Relaxed crystal structures

SrZr2N3 (P-3m1), relaxed in r2SCAN:
{"group": "P-3m1", "cell": {"a": 3.318, "c": 8.581}, "sites": [["Sr", "1a", 0, 0, 0], ["N", "2d", "1/3", "2/3", 0.2089], ["Zr", "2d", "2/3", "1/3", 0.3424], ["N", "1b", 0, 0, 0.5]]}

Li2Zr2N3 (R-3m), relaxed in r2SCAN:
{"group": "R-3m", "cell": {"a": 3.254, "c": 24.397}, "sites": [["N", "3a", 0, 0, 0], ["N", "6c", 0, 0, 0.2281], ["Zr", "6c", 0, 0, 0.3884], ["Li", "6c", 0, 0, 0.1404]]}

Li2Zr4N5 (P-3m1), relaxed in r2SCAN:
{"group": "P-3m1", "cell": {"a": 3.251, "c": 13.419}, "sites": [["N", "1a", 0, 0, 0], ["Zr", "2d", "1/3", "2/3", 0.0985], ["N", "2d", "2/3", "1/3", 0.1987], ["Zr", "2c", 0, 0, 0.2969], ["N", "2d", "1/3", "2/3", 0.3882], ["Li", "2d", "1/3", "2/3", 0.5477]]}

Li4Zr5N7 (P-3m1), relaxed in r2SCAN:
{"group": "P-3m1", "cell": {"a": 3.259, "c": 18.834}, "sites": [["N", "1a", 0, 0, 0], ["Zr", "2d", "1/3", "2/3", 0.0697], ["N", "2d", "2/3", "1/3", 0.1412], ["Zr", "2c", 0, 0, 0.2109], ["N", "2d", "1/3", "2/3", 0.2758], ["Li", "2d", "2/3", "1/3", 0.3216], ["Li", "2d", "1/3", "2/3", 0.3891], ["N", "2d", "2/3", "1/3", 0.4354], ["Zr", "1b", 0, 0, 0.5]]}

Mg2Zr7N9 (P-3m1), relaxed in r2SCAN:
{"group": "P-3m1", "cell": {"a": 3.227, "c": 23.542}, "sites": [["N", "1a", 0, 0, 0], ["Zr", "2d", "1/3", "2/3", 0.0562], ["N", "2d", "2/3", "1/3", 0.1126], ["Zr", "2c", 0, 0, 0.1693], ["N", "2d", "1/3", "2/3", 0.2268], ["Zr", "2d", "2/3", "1/3", 0.2829], ["N", "2c", 0, 0, 0.3346], ["Mg", "2d", "1/3", "2/3", 0.3916], ["N", "2d", "2/3", "1/3", 0.4481], ["Zr", "1b", 0, 0, 0.5]]}

Mg3Zr8N11 (R-3m), relaxed in r2SCAN:
{"group": "R-3m", "cell": {"a": 3.225, "c": 86.021}, "sites": [["N", "3a", 0, 0, 0], ["Zr", "6c", 0, 0, 0.6821], ["N", "6c", 0, 0, 0.3642], ["Zr", "6c", 0, 0, 0.0464], ["N", "6c", 0, 0, 0.7288], ["Zr", "6c", 0, 0, 0.4108], ["N", "6c", 0, 0, 0.0916], ["Mg", "6c", 0, 0, 0.7739], ["N", "6c", 0, 0, 0.456], ["Zr", "6c", 0, 0, 0.1369], ["N", "6c", 0, 0, 0.8177], ["Mg", "3b", 0, 0, 0.5]]}

KZr5N6 (P-3m1), relaxed in r2SCAN:
{"group": "P-3m1", "cell": {"a": 3.268, "c": 17.023}, "sites": [["K", "1a", 0, 0, 0], ["N", "2d", "1/3", "2/3", 0.1252], ["Zr", "2d", "2/3", "1/3", 0.1833], ["N", "2c", 0, 0, 0.2683], ["Zr", "2d", "1/3", "2/3", 0.3466], ["N", "2d", "2/3", "1/3", 0.4221], ["Zr", "1b", 0, 0, 0.5]]}

RbZr5N6 (P-3m1), relaxed in r2SCAN:
{"group": "P-3m1", "cell": {"a": 3.275, "c": 17.325}, "sites": [["Rb", "1a", 0, 0, 0], ["N", "2d", "1/3", "2/3", 0.1324], ["Zr", "2d", "2/3", "1/3", 0.1892], ["N", "2c", 0, 0, 0.2727], ["Zr", "2d", "1/3", "2/3", 0.3495], ["N", "2d", "2/3", "1/3", 0.4235], ["Zr", "1b", 0, 0, 0.5]]}

KZr11N12 (P-3m1), relaxed in r2SCAN:
{"group": "P-3m1", "cell": {"a": 3.257, "c": 32.868}, "sites": [["K", "1a", 0, 0, 0], ["N", "2d", "1/3", "2/3", 0.0649], ["Zr", "2d", "2/3", "1/3", 0.095], ["N", "2c", 0, 0, 0.1389], ["Zr", "2d", "1/3", "2/3", 0.1799], ["N", "2d", "2/3", "1/3", 0.2189], ["Zr", "2c", 0, 0, 0.2588], ["N", "2d", "1/3", "2/3", 0.2995], ["Zr", "2d", "2/3", "1/3", 0.3399], ["N", "2c", 0, 0, 0.3796], ["Zr", "2d", "1/3", "2/3", 0.4196], ["N", "2d", "2/3", "1/3", 0.46], ["Zr", "1b", 0, 0, 0.5]]}

KZr5N6 (R-3m), relaxed in r2SCAN:
{"group": "R-3m", "cell": {"a": 3.246, "c": 51.709}, "sites": [["Zr", "3a", 0, 0, 0], ["N", "6c", 0, 0, 0.3579], ["Zr", "6c", 0, 0, 0.7184], ["N", "6c", 0, 0, 0.4117], ["Zr", "6c", 0, 0, 0.1061], ["N", "6c", 0, 0, 0.7921], ["K", "3b", 0, 0, 0.5]]}

KZr5N6 (P-6m2), relaxed in r2SCAN:
{"group": "P-6m2", "cell": {"a": 3.257, "c": 17.13}, "sites": [["Zr", "1a", 0, 0, 0], ["N", "2h", "1/3", "2/3", 0.0815], ["Zr", "2i", "2/3", "1/3", 0.1553], ["N", "2g", 0, 0, 0.2329], ["Zr", "2h", "1/3", "2/3", 0.3178], ["N", "2i", "2/3", "1/3", 0.3758], ["K", "1b", 0, 0, 0.5]]}
